Relaxed structures: Im-3m Na(110) on I-42d CuBSe2(101)

9 cells of Na(110) on 4 of CuBSe2(101), with [1-12] along [010]; the film is strained by +2.9% and +1.1% in the plane and −1.6% along its normal. The learned potential PET-MAD placed the film on the substrate, for up to three pairs of terminations. DFT then relaxed up to 6 Å on each side of the interface, with the rest of the substrate held and the rest of the film rigid, and the same atoms of each slab alone.

The interface (B32Cu32Na36Se64), relaxed in r2SCAN+rVV10:
164
Lattice="-10.5466 0 0 0 -10.9908 0 0 0 40.96" pbc="T T F"
Se -6.628 -10.466 6.701
Se -1.355 -10.466 6.701
Se -9.264 -4.971 6.701
Se -3.991 -4.971 6.701
Se -6.82 -7.179 7.399
Se -1.547 -7.179 7.399
Se -9.457 -1.684 7.399
Se -4.183 -1.684 7.399
B -7.62 -8.999 7.585
B -2.347 -8.999 7.585
B -10.257 -3.503 7.585
B -4.984 -3.503 7.585
B -7.918 -5.579 8.119
B -2.644 -5.579 8.119
B -5.281 -0.084 8.119
B -0.008 -0.084 8.119
Se -9.309 -9.359 8.514
Se -4.036 -9.359 8.514
Se -6.673 -3.863 8.514
Se -1.399 -3.863 8.514
Cu -5.331 -7.52 9.247
Cu -0.058 -7.52 9.247
Cu -7.968 -2.025 9.247
Cu -2.695 -2.025 9.247
Se -8.979 -5.922 9.873
Se -3.705 -5.922 9.873
Se -6.342 -0.426 9.873
Se -1.069 -0.426 9.873
Cu -7.906 -9.701 10.406
Cu -2.633 -9.701 10.406
Cu -10.543 -4.206 10.406
Cu -5.27 -4.206 10.406
Se -6.594 -7.894 11.222
Se -1.321 -7.894 11.222
Se -9.231 -2.399 11.222
Se -3.957 -2.399 11.222
B -7.912 -6.333 11.598
B -2.639 -6.333 11.598
B -5.276 -0.838 11.598
B -0.002 -0.838 11.598
Se -9.472 -10.131 12.165
Se -4.198 -10.131 12.165
Se -6.835 -4.635 12.165
Se -1.562 -4.635 12.165
B -5.273 -8.44 12.744
B 0 -8.44 12.744
B -7.91 -2.945 12.744
B -2.637 -2.945 12.744
Se -9.228 -6.867 13.109
Se -3.955 -6.867 13.109
Se -6.592 -1.372 13.109
Se -1.318 -1.372 13.109
Cu -7.91 -10.556 13.9
Cu -2.637 -10.556 13.9
Cu -5.273 -5.06 13.9
Cu 0 -5.06 13.9
Se -6.348 -8.865 14.479
Se -1.075 -8.865 14.479
Se -8.985 -3.37 14.479
Se -3.712 -3.37 14.479
Cu -7.91 -7.175 15.057
Cu -2.637 -7.175 15.057
Cu -5.273 -1.68 15.057
Cu 0 -1.68 15.057
Se -9.228 -10.864 15.849
Se -3.955 -10.864 15.849
Se -6.592 -5.369 15.849
Se -1.318 -5.369 15.849
B -5.273 -9.291 16.214
B 0 -9.291 16.214
B -7.91 -3.795 16.214
B -2.637 -3.795 16.214
Se -9.472 -7.601 16.792
Se -4.198 -7.601 16.792
Se -6.835 -2.105 16.792
Se -1.562 -2.105 16.792
B -5.273 -5.91 17.37
B 0 -5.91 17.37
B -7.91 -0.415 17.37
B -2.637 -0.415 17.37
Se -6.592 -9.832 17.735
Se -1.318 -9.832 17.735
Se -9.228 -4.337 17.735
Se -3.955 -4.337 17.735
Cu -7.91 -8.025 18.527
Cu -2.637 -8.025 18.527
Cu -5.273 -2.53 18.527
Cu 0 -2.53 18.527
Se -6.351 -6.339 19.117
Se -1.095 -6.316 19.099
Se -8.984 -0.831 19.104
Se -3.737 -0.84 19.096
Cu -5.301 -10.158 19.693
Cu -0.072 -10.198 19.737
Cu -7.966 -4.692 19.705
Cu -2.673 -4.652 19.725
Se -9.29 -8.35 20.386
Se -3.972 -8.343 20.447
Se -6.618 -2.886 20.399
Se -1.337 -2.817 20.441
B -5.273 -6.798 20.847
B -0.025 -6.763 20.828
B -7.859 -1.275 20.802
B -2.729 -1.313 20.852
Se -6.81 -10.588 21.447
Se -1.673 -10.585 21.454
Se -9.504 -5.083 21.462
Se -4.221 -5.102 21.465
B -8.007 -8.915 21.897
B -2.739 -8.848 22.012
B -5.388 -3.424 21.966
B -0.052 -3.334 21.978
Se -6.659 -7.359 22.329
Se -9.143 -1.822 22.346
Se -1.347 -7.257 22.375
Se -4.055 -1.855 22.371
Cu -10.299 -10.819 22.668
Cu -2.442 -5.213 23.04
Cu -7.965 -5.547 23.243
Cu -5.349 -0.097 23.564
Se -8.981 -9.192 23.687
Se -6.301 -3.938 23.735
Se -3.585 -9.247 23.817
Cu -9.852 -6.904 23.809
Se -0.956 -3.496 23.789
Cu -7.105 -1.674 23.794
Cu -5.969 -8.838 24.095
Na -2.238 -1.028 24.483
Na -4.686 -6.319 24.813
Cu -3.085 -3.995 25.13
Na -8.915 -3.682 25.18
Na -1.002 -8.897 25.255
Na -7.881 -10.811 25.749
Na -7.941 -7.234 25.834
Na -0.952 -5.628 25.777
Na -5.273 -2.313 25.871
Na -4.7 -9.854 26.4
Na -3.024 -3.849 28.134
Na -2.955 -7.459 28.429
Na -6.521 -4.867 28.356
Na -10.033 -2.418 28.38
Na -10.079 -9.752 28.524
Na -2.756 -0.322 28.549
Na -9.923 -6.178 28.643
Na -6.564 -8.485 28.737
Na -6.598 -1.22 28.762
Na -4.746 -9.827 31.36
Na -1.231 -8.606 31.36
Na -8.262 -7.384 31.36
Na -4.746 -6.163 31.36
Na -1.231 -4.942 31.36
Na -8.262 -3.721 31.36
Na -4.746 -2.5 31.36
Na -1.231 -1.278 31.36
Na -8.262 -0.057 31.36
Na -10.019 -9.831 34.269
Na -6.504 -8.61 34.269
Na -2.988 -7.388 34.269
Na -10.019 -6.167 34.269
Na -6.504 -4.946 34.269
Na -2.988 -3.725 34.269
Na -10.019 -2.504 34.269
Na -6.504 -1.282 34.269
Na -2.988 -0.061 34.269

The strained slab of Im-3m Na(110) alone (Na36), relaxed in r2SCAN+rVV10:
36
Lattice="-10.5466 0 0 0 -10.9908 0 0 0 22.4" pbc="T T F"
Na -4.799 -9.832 6.873
Na -1.282 -8.619 6.869
Na -8.309 -7.402 6.86
Na -4.79 -6.175 6.864
Na -1.277 -4.967 6.862
Na -8.303 -3.737 6.853
Na -4.792 -2.504 6.863
Na -1.273 -1.297 6.858
Na -8.313 -0.075 6.877
Na -10.078 -9.845 9.735
Na -6.556 -8.614 9.73
Na -3.046 -7.398 9.729
Na -10.068 -6.181 9.727
Na -6.556 -4.954 9.726
Na -3.039 -3.735 9.725
Na -10.056 -2.511 9.723
Na -6.544 -1.288 9.732
Na -3.03 -0.066 9.719
Na -4.787 -9.832 12.639
Na -1.272 -8.611 12.639
Na -8.303 -7.39 12.639
Na -4.787 -6.168 12.639
Na -1.272 -4.947 12.639
Na -8.303 -3.726 12.639
Na -4.787 -2.505 12.639
Na -1.272 -1.284 12.639
Na -8.303 -0.062 12.639
Na -10.06 -9.836 15.547
Na -6.545 -8.615 15.547
Na -3.029 -7.394 15.547
Na -10.06 -6.172 15.547
Na -6.545 -4.951 15.547
Na -3.029 -3.73 15.547
Na -10.06 -2.509 15.547
Na -6.545 -1.288 15.547
Na -3.029 -0.066 15.547

The interface (B32Cu32Na36Se64), relaxed in r2SCAN+rVV10:
164
Lattice="-10.5466 0 0 0 -10.9908 0 0 0 40.96" pbc="T T F"
Se -8.588 -8.335 6.61
Se -3.314 -8.335 6.61
Se -5.951 -2.84 6.61
Se -0.678 -2.84 6.61
Cu -10.464 -9.468 6.88
Cu -5.19 -9.468 6.88
Cu -7.827 -3.973 6.88
Cu -2.554 -3.973 6.88
Cu -10.296 -7.067 7.662
Cu -5.023 -7.067 7.662
Cu -7.66 -1.572 7.662
Cu -2.386 -1.572 7.662
Se -6.666 -10.48 8.212
Se -1.393 -10.48 8.212
Se -9.303 -4.985 8.212
Se -4.029 -4.985 8.212
B -7.97 -8.834 8.511
B -2.696 -8.834 8.511
B -5.333 -3.339 8.511
B -0.06 -3.339 8.511
Se -6.838 -7.171 9.14
Se -1.565 -7.171 9.14
Se -9.474 -1.675 9.14
Se -4.201 -1.675 9.14
B -10.544 -10.966 9.709
B -5.271 -10.966 9.709
B -7.907 -5.471 9.709
B -2.634 -5.471 9.709
Se -9.243 -9.391 10.076
Se -3.97 -9.391 10.076
Se -6.607 -3.896 10.076
Se -1.334 -3.896 10.076
Cu -5.276 -7.581 10.865
Cu -0.003 -7.581 10.865
Cu -7.912 -2.085 10.865
Cu -2.639 -2.085 10.865
Se -8.985 -5.902 11.44
Se -3.711 -5.902 11.44
Se -6.348 -0.406 11.44
Se -1.075 -0.406 11.44
Cu -7.91 -9.706 12.015
Cu -2.637 -9.706 12.015
Cu -5.273 -4.21 12.015
Cu 0 -4.21 12.015
Se -6.592 -7.899 12.807
Se -1.318 -7.899 12.807
Se -9.228 -2.403 12.807
Se -3.955 -2.403 12.807
B -7.91 -6.325 13.172
B -2.637 -6.325 13.172
B -5.273 -0.83 13.172
B 0 -0.83 13.172
Se -9.472 -10.131 13.75
Se -4.198 -10.131 13.75
Se -6.835 -4.635 13.75
Se -1.562 -4.635 13.75
B -5.273 -8.44 14.328
B 0 -8.44 14.328
B -7.91 -2.945 14.328
B -2.637 -2.945 14.328
Se -9.228 -6.867 14.693
Se -3.955 -6.867 14.693
Se -6.592 -1.372 14.693
Se -1.318 -1.372 14.693
Cu -7.91 -10.556 15.485
Cu -2.637 -10.556 15.485
Cu -5.273 -5.06 15.485
Cu 0 -5.06 15.485
Se -6.348 -8.865 16.064
Se -1.075 -8.865 16.064
Se -8.985 -3.37 16.064
Se -3.712 -3.37 16.064
Cu -7.91 -7.175 16.642
Cu -2.637 -7.175 16.642
Cu -5.273 -1.68 16.642
Cu 0 -1.68 16.642
Se -9.228 -10.864 17.434
Se -3.955 -10.864 17.434
Se -6.592 -5.369 17.434
Se -1.318 -5.369 17.434
B -5.273 -9.291 17.799
B 0 -9.291 17.799
B -7.91 -3.795 17.799
B -2.637 -3.795 17.799
Se -9.472 -7.601 18.377
Se -4.198 -7.601 18.377
Se -6.835 -2.105 18.377
Se -1.562 -2.105 18.377
B -5.275 -5.908 18.955
B -0.004 -5.91 18.95
B -7.914 -0.413 18.957
B -2.636 -0.408 18.953
Se -6.583 -9.845 19.335
Se -1.306 -9.846 19.337
Se -9.215 -4.355 19.334
Se -3.943 -4.349 19.334
Cu -10.497 -2.52 20.045
Cu -7.871 -8.012 20.065
Cu -2.612 -8.028 20.076
Cu -5.222 -2.51 20.059
Se -6.346 -6.319 20.69
Se -1.084 -6.329 20.673
Se -8.986 -0.827 20.693
Se -3.696 -0.812 20.693
Cu -0.029 -10.153 21.33
Cu -5.293 -10.14 21.316
Cu -7.925 -4.648 21.32
Cu -2.65 -4.648 21.317
Se -9.21 -8.338 21.98
Se -3.94 -8.327 22.007
Se -6.556 -2.83 21.982
Se -1.282 -2.824 21.971
B -10.527 -6.782 22.367
B -5.252 -6.762 22.399
B -7.875 -1.277 22.389
B -2.567 -1.242 22.385
Se -9.52 -5.098 23.048
Se -6.869 -10.584 23.062
Se -1.559 -10.566 23.112
Se -4.218 -5.075 23.07
B -7.939 -8.838 23.509
B -5.275 -3.312 23.514
B -0.002 -3.316 23.496
B -2.72 -8.822 23.609
Se -6.57 -7.368 23.94
Se -1.303 -7.34 23.899
Se -9.14 -1.937 23.94
Se -3.901 -1.851 23.889
Na -1.853 -4.676 24.741
Na -7.418 -4.28 24.724
Na -4.696 -10.218 24.837
Na -9.223 -7.203 25.25
Na -1.214 -1.598 25.28
Na -4.095 -7.041 25.379
Na -8.512 -10.629 25.526
Na -1.435 -9.331 25.956
Na -4.791 -3.143 26.227
Na -10.117 -3.382 28.113
Na -6.775 -9.177 28.459
Na -6.623 -5.561 28.479
Na -2.969 -4.667 28.636
Na -6.807 -1.805 28.635
Na -3.141 -0.854 28.553
Na -10.23 -10.709 28.717
Na -3.267 -8.236 28.731
Na -10.265 -7.041 28.664
Na -4.928 -10.591 31.417
Na -1.412 -9.37 31.417
Na -8.443 -8.149 31.417
Na -4.928 -6.928 31.417
Na -1.412 -5.707 31.417
Na -8.443 -4.486 31.417
Na -4.928 -3.264 31.417
Na -1.412 -2.043 31.417
Na -8.443 -0.822 31.417
Na -10.201 -10.595 34.325
Na -6.685 -9.374 34.325
Na -3.17 -8.153 34.325
Na -10.201 -6.932 34.325
Na -6.685 -5.711 34.325
Na -3.17 -4.489 34.325
Na -10.201 -3.268 34.325
Na -6.685 -2.047 34.325
Na -3.17 -0.826 34.325
